Relaxed point defects in W2Te2SSe (P21/c)

Each is one defect in a periodic cell, named by the atoms that it adds and removes. Nearby atoms may have rearranged, and its site needn't be the most stable one. Unless it was free, the lattice is the bulk crystal's, which may come from another functional.

One Se vacancy (S16Se15Te32W32, charge -1, atomic moments summing to 0.8 μB), relaxed in r2SCAN+rVV10:
95
Lattice="-6.7623 11.6135 -0.0109 -6.7623 -11.6135 -0.0109 -3.3673 0 13.8159" pbc="T T T"
Te -3.355 -4.76 1.544
Te -10.159 -4.619 1.485
Te -6.737 -4.619 1.546
Te -3.398 1.196 1.513
Te -10.114 1.336 1.498
Te -6.733 -10.414 1.564
Te -6.791 1.332 1.569
Te -6.782 6.854 1.592
Se -8.456 -7.536 1.845
Se -8.455 -1.698 1.811
Se -1.691 -1.773 1.855
S -5.029 -7.538 2.014
S -11.828 -1.722 1.959
S -5.054 -1.727 1.969
S -5.094 4.08 2.017
W -8.486 -9.488 3.435
W -6.727 -6.582 3.439
W -10.172 -6.535 3.434
W -8.487 -3.665 3.406
W -11.8 -3.643 3.414
W -5.033 -3.648 3.429
W -13.49 -0.783 3.411
W -10.166 -0.691 3.395
W -6.733 -0.743 3.401
W -3.408 -0.74 3.425
W -11.791 2.189 3.449
W -8.508 2.354 3.443
W -8.488 7.879 3.442
W -5.038 2.187 3.457
W -6.757 4.929 3.526
W -10.141 4.963 3.516
S -10.148 -4.613 4.863
S -10.093 1.22 4.86
S -3.388 1.164 4.888
S -10.164 6.948 4.882
Se -6.765 -4.614 5.01
Se -13.522 1.165 5.016
Se -6.817 1.219 4.995
Se -6.744 6.963 5.03
Te -8.465 -7.519 5.315
Te -11.808 -1.701 5.33
Te -8.464 -1.683 5.268
Te -5.075 -1.7 5.343
Te -8.463 9.87 5.299
Te -11.846 4.107 5.397
Te -5.04 4.1 5.409
Te -8.465 4.122 5.461
Te -11.831 -4.099 8.414
Te -5.069 -4.1 8.425
Te -11.831 1.701 8.405
Te -5.071 1.704 8.421
Te -8.432 -9.905 8.468
Te -8.427 -4.097 8.474
Te -8.427 1.704 8.472
Te -8.431 7.515 8.473
Se -10.134 -6.988 8.762
Se -10.133 -1.185 8.758
Se -3.373 -1.184 8.77
Se -10.135 4.624 8.76
S -6.745 -6.988 8.908
S -13.506 -1.184 8.897
S -6.741 -1.183 8.911
S -6.742 4.627 8.912
W -11.856 -2.174 10.348
W -13.484 0.727 10.343
W -10.167 0.768 10.349
W -11.857 3.627 10.339
W -8.408 -7.942 10.354
W -6.719 -5.083 10.363
W -10.166 -5.035 10.354
W -5.094 -2.177 10.361
W -8.409 -2.133 10.357
W -6.719 0.726 10.36
W -3.405 0.77 10.361
W -5.094 3.629 10.357
W -8.411 3.672 10.353
W -6.721 6.536 10.361
W -10.168 6.574 10.356
W -8.41 9.481 10.355
S -11.832 -4.083 11.798
S -11.833 1.72 11.789
S -5.069 1.722 11.808
S -11.832 7.526 11.801
Se -8.437 -4.087 11.95
Se -15.202 1.719 11.932
Se -8.441 1.72 11.944
Se -8.442 7.527 11.95
Te -10.147 -7.004 12.234
Te -10.148 -1.191 12.237
Te -10.155 4.6 12.237
Te -10.148 10.42 12.237
Te -13.508 -1.191 12.282
Te -6.743 -1.197 12.296
Te -13.499 4.598 12.285
Te -6.746 4.609 12.292

One W vacancy (S16Se16Te32W31, charge -4), loosely relaxed in r2SCAN+rVV10:
95
Lattice="-6.7623 11.6135 -0.0109 -6.7623 -11.6135 -0.0109 -3.3673 0 13.8159" pbc="T T T"
Te -10.23 1.154 1.438
Te -6.759 -10.456 1.513
Te -10.139 -4.589 1.506
Te -3.379 -4.641 1.516
Te -6.663 1.159 1.481
Te -3.362 1.167 1.469
Te -6.754 6.981 1.55
Te -6.748 -4.586 1.572
Se -8.445 -7.542 1.854
S -11.865 -1.761 1.945
S -5.023 -1.752 1.95
Se -1.691 -1.752 1.863
Se -8.462 -1.627 1.909
S -5.058 -7.535 1.997
S -5.061 4.085 1.988
Se -8.44 3.934 2.052
W -8.475 -9.538 3.428
W -6.714 -6.573 3.438
W -10.175 -6.532 3.424
W -11.824 -3.64 3.434
W -8.485 -3.639 3.444
W -5.011 -3.626 3.448
W -13.483 -0.784 3.419
W -6.604 -0.756 3.428
W -10.309 -0.721 3.43
W -3.418 -0.743 3.428
W -11.909 2.149 3.411
W -4.938 2.148 3.412
W -10.194 5.095 3.443
W -6.697 5.062 3.438
W -8.481 7.903 3.445
S -10.209 1.216 4.726
S -10.149 -4.618 4.873
S -3.353 1.153 4.902
Se -6.744 1.256 4.856
S -10.148 6.972 4.902
Se -6.76 -4.609 5.025
Se -13.558 1.151 5.039
Se -6.766 6.964 5.051
Te -8.461 -7.526 5.292
Te -8.465 -1.601 5.27
Te -11.813 4.072 5.347
Te -5.064 4.073 5.35
Te -8.467 9.884 5.297
Te -11.865 -1.743 5.389
Te -5.031 -1.722 5.395
Te -8.456 4.069 5.361
Te -11.83 -4.098 8.414
Te -5.07 -4.098 8.433
Te -11.829 1.714 8.42
Te -5.073 1.707 8.421
Te -8.425 -9.896 8.476
Te -8.429 -4.091 8.481
Te -8.43 1.714 8.466
Te -8.429 7.52 8.472
Se -10.13 -6.986 8.77
Se -10.134 -1.172 8.763
Se -3.367 -1.177 8.783
Se -10.135 4.624 8.766
S -6.739 -6.984 8.927
S -13.504 -1.169 8.907
S -6.746 -1.175 8.922
S -6.744 4.626 8.916
W -11.855 -2.169 10.346
W -8.406 -7.939 10.368
W -6.719 -5.075 10.376
W -10.169 -5.03 10.362
W -5.094 -2.173 10.366
W -8.417 -2.125 10.366
W -13.488 0.734 10.364
W -6.724 0.737 10.366
W -10.158 0.772 10.365
W -3.399 0.781 10.371
W -11.853 3.64 10.367
W -5.094 3.634 10.366
W -8.411 3.677 10.361
W -6.718 6.536 10.364
W -10.165 6.577 10.362
W -8.4 9.486 10.368
S -11.834 -4.073 11.805
S -11.829 1.724 11.807
S -5.069 1.728 11.813
S -11.828 7.535 11.81
Se -8.443 -4.079 11.958
Se -15.202 1.725 11.956
Se -8.439 1.727 11.964
Se -8.435 7.53 11.954
Te -10.147 -6.996 12.249
Te -10.146 10.425 12.246
Te -13.503 -1.182 12.31
Te -10.151 -1.184 12.26
Te -6.746 -1.188 12.306
Te -13.502 4.614 12.313
Te -10.147 4.616 12.264
Te -6.745 4.616 12.306

One W vacancy (S16Se16Te32W31, charge -3, atomic moments summing to 0.8 μB), relaxed in r2SCAN+rVV10:
95
Lattice="-6.7623 11.6135 -0.0109 -6.7623 -11.6135 -0.0109 -3.3673 0 13.8159" pbc="T T T"
Te -6.757 -10.451 1.523
Te -3.38 -4.654 1.517
Te -10.14 -4.583 1.506
Te -10.228 1.152 1.451
Te -6.674 1.164 1.495
Te -3.372 1.171 1.482
Te -6.747 -4.583 1.566
Te -6.752 6.963 1.555
Se -8.443 -7.53 1.844
S -11.881 -1.768 1.949
Se -1.692 -1.759 1.852
Se -8.459 -1.615 1.917
S -5.066 -7.54 1.994
S -5.012 -1.758 1.954
Se -8.444 3.917 2.012
S -5.043 4.085 1.978
W -8.477 -9.513 3.426
W -6.718 -6.567 3.438
W -10.168 -6.527 3.425
W -11.821 -3.644 3.435
W -8.481 -3.643 3.442
W -5.017 -3.636 3.448
W -13.498 -0.796 3.42
W -3.405 -0.756 3.43
W -10.327 -0.713 3.423
W -6.584 -0.74 3.426
W -11.902 2.159 3.424
W -4.951 2.175 3.424
W -6.698 5.02 3.432
W -10.179 5.062 3.437
W -8.483 7.901 3.44
S -10.222 1.194 4.764
S -10.144 -4.613 4.875
Se -6.743 1.238 4.892
S -3.353 1.157 4.891
S -10.144 6.954 4.891
Se -6.762 -4.607 5.03
Se -13.567 1.152 5.033
Se -6.768 6.944 5.038
Te -8.458 -7.516 5.301
Te -8.465 -1.599 5.257
Te -8.455 4.017 5.347
Te -8.467 9.873 5.305
Te -11.871 -1.747 5.39
Te -5.025 -1.728 5.395
Te -11.82 4.079 5.353
Te -5.052 4.084 5.36
Te -11.83 -4.092 8.418
Te -5.069 -4.096 8.434
Te -11.83 1.715 8.423
Te -5.072 1.712 8.423
Te -8.425 -9.892 8.48
Te -8.427 -4.086 8.481
Te -8.43 1.715 8.469
Te -8.429 7.522 8.476
Se -10.132 -6.981 8.768
Se -10.134 -1.17 8.764
Se -3.367 -1.174 8.782
Se -10.135 4.628 8.767
S -6.739 -6.979 8.924
S -13.505 -1.167 8.907
S -6.744 -1.172 8.921
S -6.743 4.631 8.916
W -11.856 -2.163 10.35
W -8.408 -7.931 10.366
W -6.718 -5.071 10.374
W -10.167 -5.027 10.361
W -5.092 -2.17 10.365
W -8.415 -2.121 10.365
W -13.486 0.736 10.363
W -6.722 0.74 10.366
W -10.16 0.776 10.365
W -3.402 0.783 10.37
W -11.854 3.641 10.364
W -5.093 3.639 10.366
W -8.41 3.68 10.36
W -6.719 6.54 10.365
W -10.166 6.58 10.362
W -8.402 9.49 10.367
S -11.833 -4.071 11.803
S -11.829 1.728 11.808
S -5.068 1.732 11.814
S -11.828 7.538 11.809
Se -15.203 1.731 11.95
Se -8.441 -4.075 11.956
Se -8.438 1.731 11.96
Se -8.436 7.534 11.953
Te -10.148 -6.992 12.247
Te -10.146 10.427 12.244
Te -13.504 -1.181 12.307
Te -10.149 -1.182 12.257
Te -6.744 -1.186 12.302
Te -13.502 4.616 12.306
Te -10.147 4.616 12.257
Te -6.744 4.619 12.303

One interstitial S atom (S17Se16Te32W32, charge -2), relaxed in r2SCAN+rVV10:
97
Lattice="-6.7623 11.6135 -0.0109 -6.7623 -11.6135 -0.0109 -3.3673 0 13.8159" pbc="T T T"
S -5.098 -0.152 0.021
Te -10.134 -4.608 1.539
Te -6.757 -10.4 1.639
Te -6.728 -4.61 1.634
Te -3.395 -4.613 1.59
Te -10.138 1.211 1.585
Te -3.352 1.198 1.6
Te -6.754 7.006 1.604
Te -6.788 1.212 1.661
Se -8.449 -7.548 1.916
Se -8.426 -1.701 1.913
Se -1.715 -1.704 1.931
Se -8.457 4.07 1.919
S -11.82 -1.707 2.033
S -5.057 -7.528 2.079
S -5.057 4.083 2.054
S -5.056 -1.755 2.203
W -6.735 -6.578 3.512
W -10.165 -6.529 3.483
W -8.481 -3.664 3.492
W -11.792 -3.627 3.468
W -13.488 -0.766 3.486
W -10.17 -0.724 3.493
W -11.802 2.17 3.513
W -5.028 2.178 3.509
W -6.728 5.039 3.491
W -10.159 5.079 3.512
W -8.482 7.946 3.498
W -8.457 -9.461 3.57
W -5.031 -3.662 3.575
W -6.729 -0.761 3.558
W -3.404 -0.714 3.566
W -8.519 2.162 3.577
S -10.153 -4.618 4.922
S -10.176 1.166 4.975
S -3.383 1.205 4.995
S -10.123 6.979 4.972
Se -6.783 -4.632 5.11
Se -13.501 1.166 5.11
Se -6.758 1.206 5.122
Se -6.745 6.996 5.067
Te -8.468 -7.483 5.404
Te -11.823 -1.716 5.41
Te -8.482 -1.714 5.393
Te -11.826 4.102 5.431
Te -8.452 4.136 5.413
Te -5.058 4.121 5.428
Te -8.438 9.898 5.394
Te -5.06 -1.71 5.493
Te -11.821 -4.135 8.316
Te -5.073 -4.142 8.327
Te -11.844 1.714 8.346
Te -8.429 -9.887 8.426
Te -8.43 -4.115 8.417
Te -8.427 1.712 8.386
Te -5.051 1.714 8.358
Te -8.428 7.506 8.398
Se -10.124 -6.992 8.725
Se -10.134 -1.191 8.671
Se -3.344 -1.161 8.667
Se -10.157 4.622 8.679
S -13.536 -1.159 8.786
S -6.741 -1.191 8.805
S -6.716 4.627 8.821
S -6.75 -6.993 8.865
W -11.903 -2.191 10.191
W -5.058 -2.194 10.199
W -8.406 3.71 10.236
W -8.406 -7.94 10.32
W -6.715 -5.079 10.3
W -10.169 -5.03 10.297
W -8.401 -2.131 10.282
W -13.485 0.723 10.28
W -6.714 0.714 10.262
W -10.168 0.764 10.259
W -3.4 0.768 10.3
W -11.86 3.625 10.29
W -5.094 3.628 10.3
W -6.706 6.529 10.273
W -10.174 6.571 10.269
W -8.41 9.485 10.261
S -11.841 -4.058 11.708
S -11.823 1.707 11.727
S -5.078 1.708 11.736
S -11.824 7.553 11.708
Se -8.433 1.753 11.803
Se -8.436 -4.075 11.887
Se -15.2 1.706 11.886
Se -8.437 7.525 11.853
Te -10.205 -1.223 12.123
Te -10.158 10.394 12.137
Te -10.157 -6.996 12.185
Te -13.504 -1.213 12.187
Te -6.686 -1.222 12.19
Te -13.494 4.62 12.235
Te -10.139 4.614 12.156
Te -6.753 4.617 12.214

One interstitial S atom (S17Se16Te32W32, charge -1, atomic moments summing to 0.8 μB), relaxed in r2SCAN+rVV10:
97
Lattice="-6.7623 11.6135 -0.0109 -6.7623 -11.6135 -0.0109 -3.3673 0 13.8159" pbc="T T T"
S -5.088 -0.152 0.013
Te -10.11 -4.642 1.573
Te -3.372 -4.642 1.615
Te -10.12 1.174 1.593
Te -6.728 6.975 1.63
Te -6.724 -10.433 1.666
Te -6.704 -4.641 1.665
Te -6.715 1.155 1.673
Te -3.285 1.182 1.651
Se -8.418 -7.575 1.945
Se -8.404 -1.743 1.933
Se -8.432 4.04 1.923
Se -1.685 -1.738 1.958
S -5.036 -7.559 2.099
S -11.795 -1.743 2.06
S -5.022 4.05 2.076
S -5.013 -1.796 2.217
W -10.138 -6.562 3.514
W -6.709 -6.608 3.54
W -11.77 -3.662 3.499
W -8.456 -3.696 3.523
W -13.461 -0.798 3.514
W -10.139 -0.756 3.513
W -11.77 2.14 3.535
W -4.984 2.148 3.534
W -10.133 5.042 3.527
W -6.703 4.998 3.506
W -8.459 7.911 3.526
W -8.418 -9.487 3.602
W -5.004 -3.7 3.602
W -6.697 -0.813 3.571
W -3.369 -0.745 3.593
W -8.477 2.118 3.56
S -10.13 -4.65 4.954
S -10.131 1.14 4.985
S -3.349 1.174 5.027
S -10.095 6.937 4.999
Se -6.758 -4.664 5.141
Se -13.464 1.134 5.139
Se -6.727 1.164 5.123
Se -6.725 6.953 5.092
Te -8.44 -7.508 5.437
Te -11.794 -1.745 5.431
Te -8.452 -1.74 5.415
Te -11.795 4.074 5.45
Te -8.427 4.083 5.415
Te -5.037 4.089 5.45
Te -8.41 9.867 5.422
Te -5.033 -1.742 5.512
Te -11.848 -4.11 8.289
Te -5.097 -4.092 8.326
Te -11.872 1.746 8.321
Te -5.08 1.742 8.336
Te -8.461 -9.862 8.4
Te -8.454 -4.082 8.393
Te -8.458 1.746 8.356
Te -8.46 7.536 8.378
Se -10.165 -1.16 8.639
Se -10.146 -6.959 8.693
Se -3.389 -1.135 8.661
Se -10.182 4.667 8.654
S -6.772 -6.953 8.84
S -6.773 -1.155 8.806
S -13.573 -1.129 8.758
S -6.744 4.659 8.79
W -11.938 -2.164 10.161
W -5.1 -2.159 10.216
W -10.199 0.797 10.228
W -6.75 0.767 10.243
W -8.435 3.744 10.209
W -6.735 6.56 10.246
W -8.441 9.514 10.242
W -8.431 -7.908 10.289
W -10.194 -4.998 10.27
W -6.745 -5.038 10.284
W -8.446 -2.105 10.259
W -13.515 0.754 10.252
W -3.433 0.802 10.282
W -11.881 3.662 10.261
W -5.118 3.661 10.268
W -10.2 6.608 10.257
S -11.871 -4.029 11.679
S -11.851 1.742 11.696
S -5.107 1.752 11.714
S -11.853 7.578 11.704
Se -8.475 1.798 11.776
Se -8.458 7.557 11.837
Se -8.469 -4.044 11.869
Se -15.225 1.741 11.86
Te -10.266 -1.198 12.071
Te -10.163 4.643 12.134
Te -10.179 10.433 12.128
Te -10.182 -6.963 12.156
Te -13.532 -1.182 12.161
Te -6.76 -1.156 12.18
Te -13.52 4.648 12.208
Te -6.777 4.648 12.185

One interstitial Se atom (S16Se17Te32W32, charge -2), relaxed in r2SCAN+rVV10:
97
Lattice="-6.7623 11.6135 -0.0109 -6.7623 -11.6135 -0.0109 -3.3673 0 13.8159" pbc="T T T"
Se -6.738 -2.886 0.003
Te -10.109 -4.683 1.612
Te -3.431 -4.682 1.619
Te -10.155 1.104 1.622
Te -3.382 1.105 1.617
Te -6.739 6.937 1.635
Te -6.736 -10.494 1.681
Te -6.747 1.08 1.67
Te -6.745 -4.838 1.771
Se -8.469 3.998 1.929
Se -8.422 -7.619 1.976
Se -8.47 -1.807 2.027
Se -1.706 -1.799 1.951
S -5.086 -7.627 2.129
S -11.802 -1.797 2.095
S -5.038 3.996 2.077
S -5.067 -1.823 2.172
W -10.16 -6.625 3.536
W -11.793 -3.716 3.531
W -13.49 -0.864 3.524
W -8.482 2.05 3.543
W -5.034 2.092 3.54
W -10.183 4.991 3.536
W -6.719 4.958 3.498
W -8.487 7.854 3.525
W -8.493 -9.569 3.558
W -8.483 -3.772 3.596
W -5.039 -3.728 3.607
W -6.724 -0.859 3.589
W -10.188 -0.793 3.592
W -3.409 -0.808 3.573
W -11.784 2.089 3.571
W -6.719 -6.76 3.685
S -10.169 -4.726 5.003
S -10.133 1.114 5.024
S -3.401 1.1 5.01
S -10.126 6.89 5.001
Se -13.524 1.083 5.127
Se -6.752 1.116 5.141
Se -6.76 6.896 5.104
Se -6.756 -4.74 5.196
Te -8.441 4.04 5.386
Te -5.077 4.031 5.448
Te -8.458 9.817 5.41
Te -8.508 -7.638 5.473
Te -11.846 -1.795 5.471
Te -8.467 -1.782 5.457
Te -5.053 -1.78 5.512
Te -11.763 3.993 5.525
Te -11.821 -4.033 8.284
Te -8.41 -4.029 8.339
Te -5.032 -4.017 8.323
Te -11.873 1.811 8.262
Te -8.364 1.83 8.324
Te -8.435 -9.847 8.405
Te -5.034 1.777 8.355
Te -8.417 7.601 8.384
Se -10.12 -1.071 8.589
Se -10.123 -6.924 8.657
Se -3.354 -1.091 8.701
Se -10.113 4.722 8.657
S -6.743 -6.923 8.768
S -13.513 -1.085 8.782
S -6.705 -1.082 8.788
S -6.711 4.708 8.794
W -10.155 0.945 10.107
W -6.688 -5.019 10.204
W -10.151 -4.949 10.21
W -11.836 -2.08 10.183
W -8.394 -2.035 10.193
W -13.458 0.816 10.246
W -11.855 3.719 10.213
W -8.379 3.766 10.236
W -6.705 6.612 10.235
W -8.391 -7.862 10.253
W -5.084 -2.093 10.262
W -6.711 0.816 10.256
W -3.393 0.85 10.306
W -5.081 3.714 10.267
W -10.147 6.669 10.259
W -8.388 9.564 10.269
S -11.809 -3.983 11.625
S -11.789 1.819 11.662
S -5.075 1.808 11.729
S -11.835 7.602 11.688
Se -8.404 -3.999 11.765
Se -8.45 1.812 11.814
Se -15.169 1.806 11.856
Se -8.408 7.605 11.855
Te -10.135 -0.978 12.011
Te -10.127 -6.893 12.124
Te -10.139 4.686 12.113
Te -13.446 -1.125 12.173
Te -6.767 -1.125 12.18
Te -13.483 4.7 12.165
Te -6.732 4.702 12.192
Te -10.138 10.483 12.156

One interstitial Se atom (S16Se17Te32W32, charge -1, atomic moments summing to 0.8 μB), relaxed in r2SCAN+rVV10:
97
Lattice="-6.7623 11.6135 -0.0109 -6.7623 -11.6135 -0.0109 -3.3673 0 13.8159" pbc="T T T"
Se -6.749 -2.9 -0.01
Te -10.12 -4.666 1.61
Te -3.421 -4.665 1.62
Te -10.157 1.116 1.617
Te -3.385 1.114 1.615
Te -6.741 6.949 1.639
Te -6.741 -10.486 1.672
Te -6.748 1.095 1.668
Te -6.742 -4.771 1.796
Se -8.467 4.011 1.926
Se -8.438 -7.608 1.962
Se -8.486 -1.777 2.034
Se -1.706 -1.785 1.954
S -5.077 -7.612 2.117
S -11.808 -1.782 2.098
S -5.046 4.01 2.077
S -5.056 -1.796 2.179
W -8.493 -9.554 3.549
W -10.167 -6.607 3.531
W -11.794 -3.702 3.533
W -13.495 -0.848 3.526
W -8.488 2.066 3.539
W -5.034 2.105 3.539
W -10.179 5.009 3.531
W -6.724 4.969 3.502
W -8.487 7.87 3.53
W -6.725 -6.73 3.64
W -8.501 -3.741 3.599
W -5.02 -3.7 3.613
W -10.195 -0.774 3.594
W -6.728 -0.843 3.589
W -3.403 -0.789 3.578
W -11.791 2.104 3.559
S -10.174 -4.712 5.005
S -10.142 1.135 5.02
S -3.396 1.121 5.01
S -10.122 6.903 5.005
Se -13.527 1.101 5.121
Se -6.757 1.132 5.137
Se -6.76 6.909 5.107
Se -6.759 -4.719 5.178
Te -8.448 4.048 5.391
Te -5.076 4.042 5.449
Te -8.456 9.831 5.419
Te -8.501 -7.613 5.454
Te -11.849 -1.781 5.475
Te -8.473 -1.761 5.464
Te -5.054 -1.757 5.519
Te -11.784 4.015 5.504
Te -11.821 -4.052 8.276
Te -8.403 -4.049 8.33
Te -5.026 -4.028 8.318
Te -11.854 1.791 8.278
Te -8.374 1.805 8.339
Te -8.427 -9.856 8.403
Te -5.036 1.763 8.355
Te -8.419 7.587 8.377
Se -10.117 -1.089 8.615
Se -10.119 -6.94 8.657
Se -3.352 -1.104 8.698
Se -10.11 4.704 8.662
S -6.733 -6.944 8.774
S -13.515 -1.098 8.778
S -6.701 -1.096 8.788
S -6.716 4.685 8.796
W -10.147 -4.965 10.205
W -6.68 -5.034 10.199
W -11.855 -2.109 10.182
W -8.373 -2.068 10.193
W -10.15 0.923 10.153
W -11.847 3.701 10.224
W -8.382 3.746 10.245
W -6.709 6.594 10.229
W -8.388 -7.874 10.255
W -5.081 -2.106 10.26
W -13.458 0.797 10.252
W -6.708 0.798 10.263
W -3.388 0.836 10.302
W -5.079 3.699 10.266
W -10.143 6.653 10.258
W -8.387 9.549 10.265
S -11.818 -4.012 11.618
S -11.798 1.804 11.677
S -5.067 1.794 11.728
S -11.829 7.588 11.684
Se -8.388 -4.031 11.76
Se -8.437 1.799 11.831
Se -15.17 1.794 11.857
Se -8.407 7.59 11.852
Te -10.133 -1.036 11.995
Te -10.128 -6.904 12.126
Te -10.135 4.677 12.122
Te -13.454 -1.142 12.174
Te -6.756 -1.143 12.184
Te -13.481 4.69 12.165
Te -6.728 4.69 12.191
Te -10.134 10.469 12.154

One interstitial Te atom (S16Se16Te33W32, charge -2), relaxed in r2SCAN+rVV10:
97
Lattice="-6.7623 11.6135 -0.0109 -6.7623 -11.6135 -0.0109 -3.3673 0 13.8159" pbc="T T T"
Te -3.44 -2.886 0.005
Te -10.114 -4.684 1.579
Te -3.359 1.04 1.634
Te -10.125 1.11 1.633
Te -6.706 -10.528 1.679
Te -6.654 -4.692 1.691
Te -6.723 1.092 1.677
Te -6.757 6.922 1.684
Te -3.346 -4.927 1.819
Se -8.4 -7.633 1.931
Se -8.405 -1.809 1.953
Se -8.453 3.973 1.992
S -11.809 -1.81 2.101
Se -1.644 -1.833 2.091
S -5.049 3.978 2.078
S -4.999 -7.65 2.164
S -5.027 -1.855 2.257
W -8.455 -9.587 3.542
W -10.144 -6.625 3.489
W -8.446 -3.774 3.536
W -11.768 -3.731 3.536
W -10.142 -0.828 3.538
W -5.006 2.076 3.549
W -6.705 4.931 3.547
W -6.686 -6.681 3.559
W -6.703 -0.857 3.593
W -13.437 -0.848 3.598
W -3.374 -0.829 3.641
W -8.445 2.032 3.58
W -11.783 2.062 3.584
W -8.442 7.811 3.646
W -5.008 -3.768 3.673
W -10.135 4.85 3.736
S -10.116 -4.736 4.964
S -10.12 1.065 5.009
S -3.358 1.112 5.026
S -10.11 6.834 5.109
Se -6.774 -4.751 5.18
Se -13.513 1.095 5.165
Se -6.714 1.093 5.164
Se -6.687 6.864 5.169
Te -8.459 -7.602 5.389
Te -8.445 -1.808 5.422
Te -5.008 4.025 5.445
Te -11.771 -1.81 5.479
Te -5.049 -1.789 5.547
Te -8.357 3.961 5.506
Te -8.41 9.816 5.49
Te -11.868 3.952 5.558
Te -5.02 1.862 8.238
Te -11.889 -3.987 8.309
Te -8.478 -4.001 8.312
Te -5.08 -4.012 8.272
Te -8.536 1.856 8.299
Te -8.431 -9.813 8.412
Te -11.882 1.791 8.357
Te -8.453 7.622 8.387
Se -10.14 -6.899 8.618
Se -3.355 -1.051 8.639
Se -10.204 -1.048 8.627
Se -10.179 4.727 8.645
S -6.772 -1.021 8.694
S -6.769 -6.91 8.788
S -13.536 -1.064 8.828
S -6.774 4.751 8.793
W -5.118 -2.039 10.149
W -6.748 0.967 10.062
W -10.224 -4.958 10.183
W -6.751 -4.971 10.177
W -8.448 -1.989 10.15
W -8.446 3.784 10.224
W -5.109 3.752 10.214
W -10.195 6.676 10.222
W -8.437 -7.825 10.256
W -11.881 -2.067 10.253
W -13.507 0.825 10.301
W -10.188 0.88 10.255
W -3.445 0.884 10.252
W -11.887 3.738 10.256
W -6.753 6.644 10.265
W -8.442 9.587 10.269
S -5.129 1.853 11.649
S -11.874 7.671 11.574
S -11.843 -3.99 11.686
Se -8.495 -3.967 11.703
S -11.842 1.834 11.726
Se -8.436 1.84 11.807
Se -15.253 1.835 11.857
Se -8.485 7.625 11.855
Te -6.768 -0.867 11.991
Te -10.187 -6.886 12.118
Te -10.128 -1.11 12.118
Te -10.169 4.719 12.127
Te -10.232 10.51 12.113
Te -13.533 -1.115 12.21
Te -6.765 4.705 12.168
Te -13.538 4.773 12.169

One interstitial Te atom (S16Se16Te33W32, charge -1, atomic moments summing to 0.8 μB), relaxed in r2SCAN+rVV10:
97
Lattice="-6.7623 11.6135 -0.0109 -6.7623 -11.6135 -0.0109 -3.3673 0 13.8159" pbc="T T T"
Te -3.396 -2.892 0.002
Te -10.12 -4.671 1.585
Te -10.125 1.119 1.625
Te -3.359 1.06 1.633
Te -6.707 -10.515 1.68
Te -6.668 -4.675 1.693
Te -6.721 1.102 1.674
Te -6.752 6.94 1.682
Te -3.357 -4.871 1.836
Se -8.406 -7.619 1.93
Se -8.407 -1.794 1.953
Se -8.444 3.985 1.983
S -11.806 -1.794 2.104
Se -1.627 -1.803 2.104
S -5.044 3.993 2.078
S -5.011 -7.635 2.15
S -5.033 -1.828 2.25
W -8.453 -9.568 3.541
W -10.143 -6.614 3.494
W -8.451 -3.756 3.539
W -11.773 -3.715 3.539
W -10.138 -0.814 3.538
W -5.008 2.091 3.547
W -6.7 4.951 3.541
W -6.694 -6.667 3.554
W -13.427 -0.827 3.605
W -6.707 -0.84 3.594
W -3.375 -0.81 3.638
W -8.447 2.044 3.569
W -11.782 2.079 3.575
W -8.43 7.838 3.649
W -5.023 -3.736 3.672
W -10.14 4.877 3.698
S -10.12 -4.72 4.965
S -10.119 1.083 5.003
S -3.358 1.129 5.024
S -10.114 6.857 5.091
Se -6.777 -4.736 5.175
Se -13.507 1.119 5.166
Se -6.72 1.111 5.161
Se -6.688 6.878 5.172
Te -8.458 -7.59 5.395
Te -8.446 -1.794 5.428
Te -5.012 4.036 5.446
Te -11.766 -1.796 5.483
Te -11.858 3.977 5.539
Te -8.368 3.982 5.484
Te -8.408 9.839 5.492
Te -5.048 -1.765 5.55
Te -11.889 -4.002 8.307
Te -8.483 -4.027 8.311
Te -5.08 -4.036 8.266
Te -8.524 1.835 8.316
Te -5.032 1.838 8.262
Te -8.432 -9.824 8.407
Te -11.88 1.78 8.356
Te -8.448 7.609 8.376
Se -10.147 -6.919 8.624
Se -10.204 -1.063 8.629
Se -3.353 -1.064 8.639
Se -10.173 4.705 8.644
S -6.776 -1.043 8.711
S -6.771 -6.927 8.79
S -13.534 -1.079 8.826
S -6.773 4.732 8.799
W -5.105 -2.065 10.143
W -6.751 0.939 10.101
W -10.228 -4.974 10.184
W -6.753 -4.989 10.178
W -8.461 -2.023 10.152
W -5.11 3.736 10.226
W -8.445 3.771 10.233
W -10.186 6.656 10.213
W -8.439 -7.845 10.26
W -11.881 -2.083 10.252
W -13.51 0.815 10.297
W -10.192 0.864 10.26
W -3.436 0.869 10.259
W -11.884 3.723 10.256
W -6.754 6.629 10.264
W -8.441 9.571 10.265
S -11.861 7.644 11.561
S -11.847 -4.005 11.686
Se -8.505 -3.996 11.707
S -11.847 1.82 11.725
S -5.119 1.837 11.662
Se -8.448 1.829 11.818
Se -15.248 1.819 11.861
Se -8.484 7.609 11.851
Te -6.769 -0.925 11.973
Te -10.186 -6.898 12.121
Te -10.138 -1.126 12.12
Te -10.171 4.712 12.129
Te -10.225 10.491 12.111
Te -13.534 -1.128 12.207
Te -6.768 4.695 12.177
Te -13.535 4.754 12.17
